Relaxed crystal structures

Ga(NH3)2F3 (C2/m), relaxed in optB86b-vdW:
{"group": "C2/m", "cell": {"a": 9.617, "b": 4.028, "c": 6.867, "beta": 131.8}, "sites": [["Ga", "2a", 0, 0, 0], ["N", "4i", 0.279, 0, 0.2781], ["H", "4i", 0.3254, 0, 0.4629], ["H", "8j", 0.1627, 0.2948, 0.7353], ["F", "2b", 0, 0.5, 0], ["F", "4i", 0.0181, 0, 0.7378]]}

NH3F (R-3m), relaxed in optB86b-vdW:
{"group": "R-3m", "cell": {"a": 4.422, "c": 14.39}, "sites": [["N", "6c", 0, 0, 0.0503], ["F", "6c", 0, 0, 0.2425], ["H", "18h", 0.8674, 0.1326, 0.0734]]}

HCN (Imm2), relaxed in optB86b-vdW:
{"group": "Imm2", "cell": {"a": 3.825, "b": 4.752, "c": 4.287}, "sites": [["H", "2a", 0, 0, 0], ["C", "2a", 0, 0, 0.2551], ["N", "2a", 0, 0, 0.5252]]}

(H3O)NO3 (R3), relaxed in optB86b-vdW:
{"group": "R3", "cell": {"a": 5.502, "c": 8.525}, "sites": [["N", "3a", 0, 0, 0], ["O", "3a", 0, 0, 0.3823], ["O", "9b", 0.2613, 0.1706, 0.0004], ["H", "9b", 0.3091, 0.4739, 0.0219]]}

NH4OF5 (C2), relaxed in optB86b-vdW:
{"group": "C2", "cell": {"a": 9.34, "b": 5.72, "c": 6.308, "beta": 132.2}, "sites": [["N", "2a", 0, 0, 0], ["H", "4c", 0.1117, 0.1973, 0.4822], ["H", "4c", 0.1281, 0.5232, 0.7512], ["O", "2a", 0, 0.8088, 0], ["F", "2b", 0, 0.3653, 0.5], ["F", "4c", 0.1882, 0.0815, 0.4801], ["F", "4c", 0.2213, 0.6244, 0.9161]]}

NH4OF5 (C2), relaxed in r2SCAN:
{"group": "C2", "cell": {"a": 9.247, "b": 5.801, "c": 6.283, "beta": 132.37}, "sites": [["N", "2a", 0, 0, 0], ["H", "4c", 0.1147, 0.1968, 0.4831], ["H", "4c", 0.1269, 0.5132, 0.7554], ["O", "2a", 0, 0.8138, 0], ["F", "2b", 0, 0.3591, 0.5], ["F", "4c", 0.1927, 0.0878, 0.4806], ["F", "4c", 0.2196, 0.6098, 0.9215]]}

(NO2)H4F5 (I-4), relaxed in optB86b-vdW:
{"group": "I-4", "cell": {"a": 6.819, "c": 5.717}, "sites": [["N", "2a", 0, 0, 0], ["O", "4e", 0, 0, 0.1977], ["F", "2c", 0, 0.5, 0.25], ["F", "8g", 0.2064, 0.3099, -0.0227], ["H", "8g", 0.1315, 0.3932, 0.0833]]}

NH3F8 (R3m), relaxed in optB86b-vdW:
{"group": "R3m", "cell": {"a": 8.161, "c": 7.669}, "sites": [["N", "3a", 0, 0, 0], ["H", "9b", 0.0885, 0.9115, 0.4712], ["F", "3a", 0, 0, 0.3776], ["F", "3a", 0, 0, 0.8282], ["F", "9b", 0.0886, 0.9114, 0.0589], ["F", "9b", 0.1451, 0.8549, 0.5461]]}

(HF)4(NF3) (P1), relaxed in optB86b-vdW:
{"group": "P1", "cell": {"a": 5.789, "b": 7.021, "c": 4.136, "alpha": 106.53, "beta": 89.3, "gamma": 116.66}, "sites": [["N", "1a", 0.033, 0, 0.137], ["F", "1a", 0.0848, -0.1344, 0.8537], ["F", "1a", -0.0638, 0.1079, -0.0197], ["F", "1a", 0.8041, 0.8422, 0.2132], ["F", "1a", 0.2028, 0.6203, 0.2243], ["F", "1a", 0.3554, 0.5275, 0.6751], ["F", "1a", 0.55, 0.3446, 0.1017], ["F", "1a", 0.7611, 0.3275, 0.5908], ["H", "1a", 0.2629, 0.5812, 0.4072], ["H", "1a", 0.2928, 0.5624, 0.8968], ["H", "1a", 0.6354, 0.3405, -0.1074], ["H", "1a", 0.6771, 0.3368, 0.3926]]}

(HF)4(NF3) (P1), relaxed in optB86b-vdW:
{"group": "P1", "cell": {"a": 5.193, "b": 4.862, "c": 6.308, "alpha": 67.1, "beta": 106.13, "gamma": 98.13}, "sites": [["N", "1a", 0.53, 0.5, 0.595], ["F", "1a", 0.73, 0.4525, 0.5043], ["F", "1a", 0.484, 0.8046, 0.4654], ["F", "1a", 0.3034, 0.3673, 0.4846], ["F", "1a", 0.2372, 0.2176, -0.0154], ["F", "1a", 0.8674, 0.2106, 0.165], ["F", "1a", 0.6115, 0.8495, -0.0148], ["F", "1a", 0.0029, 0.8143, -0.1533], ["H", "1a", 0.1059, 0.2415, 0.0608], ["H", "1a", 0.7426, 0.0716, 0.1058], ["H", "1a", 0.7535, 0.8084, -0.0719], ["H", "1a", 0.1188, 0.9706, -0.1092]]}

(HF)2(NOF3) (Pm), relaxed in optB86b-vdW:
{"group": "Pm", "cell": {"a": 4.398, "b": 5.548, "c": 4.758, "beta": 112.76}, "sites": [["N", "1a", 0, 0, 0], ["H", "1b", 0.2368, 0.5, 0.4475], ["H", "1b", 0.7086, 0.5, 0.3868], ["O", "1a", 0.7301, 0, 0.9802], ["F", "1a", 0.2614, 0, 0.3075], ["F", "1b", 0.4758, 0.5, 0.5533], ["F", "1b", 0.8605, 0.5, 0.2817], ["F", "2c", 0.109, 0.2036, 0.864]]}

(NO2)H4F5 (P1), relaxed in optB86b-vdW:
{"group": "P1", "cell": {"a": 5.714, "b": 6.902, "c": 4.148, "alpha": 93.62, "beta": 85.98, "gamma": 121.69}, "sites": [["N", "1a", 0.9426, 0.912, 0.0213], ["O", "1a", 0.1153, 0.9086, 0.8506], ["O", "1a", 0.8009, 0.8134, 0.2479], ["F", "1a", 0.8874, 0.094, 0.9211], ["F", "1a", 0.1247, 0.5679, 0.2904], ["F", "1a", 0.361, 0.588, 0.7705], ["F", "1a", 0.4525, 0.2652, 0.3173], ["F", "1a", 0.7159, 0.3988, 0.8077], ["H", "1a", 0.2169, 0.5732, 0.4867], ["H", "1a", 0.2614, 0.5761, 0.9806], ["H", "1a", 0.5624, 0.3167, 1.1111], ["H", "1a", 0.6104, 0.3453, 0.609]]}

(NO2)H4F5 (C2), relaxed in optB86b-vdW:
{"group": "I2", "cell": {"a": 8.146, "b": 5.364, "c": 6.06, "beta": 86.07}, "sites": [["N", "2a", 0, 0, 0], ["O", "4c", 0.0008, -0.0175, 0.1864], ["F", "2a", 0, 0.4331, 0], ["F", "4c", 0.2681, 0.593, 0.0294], ["F", "4c", 0.3115, 0.0465, 0.9581], ["H", "4c", 0.1527, 0.5205, 0.0138], ["H", "4c", 0.3107, 0.8686, 0.9833]]}
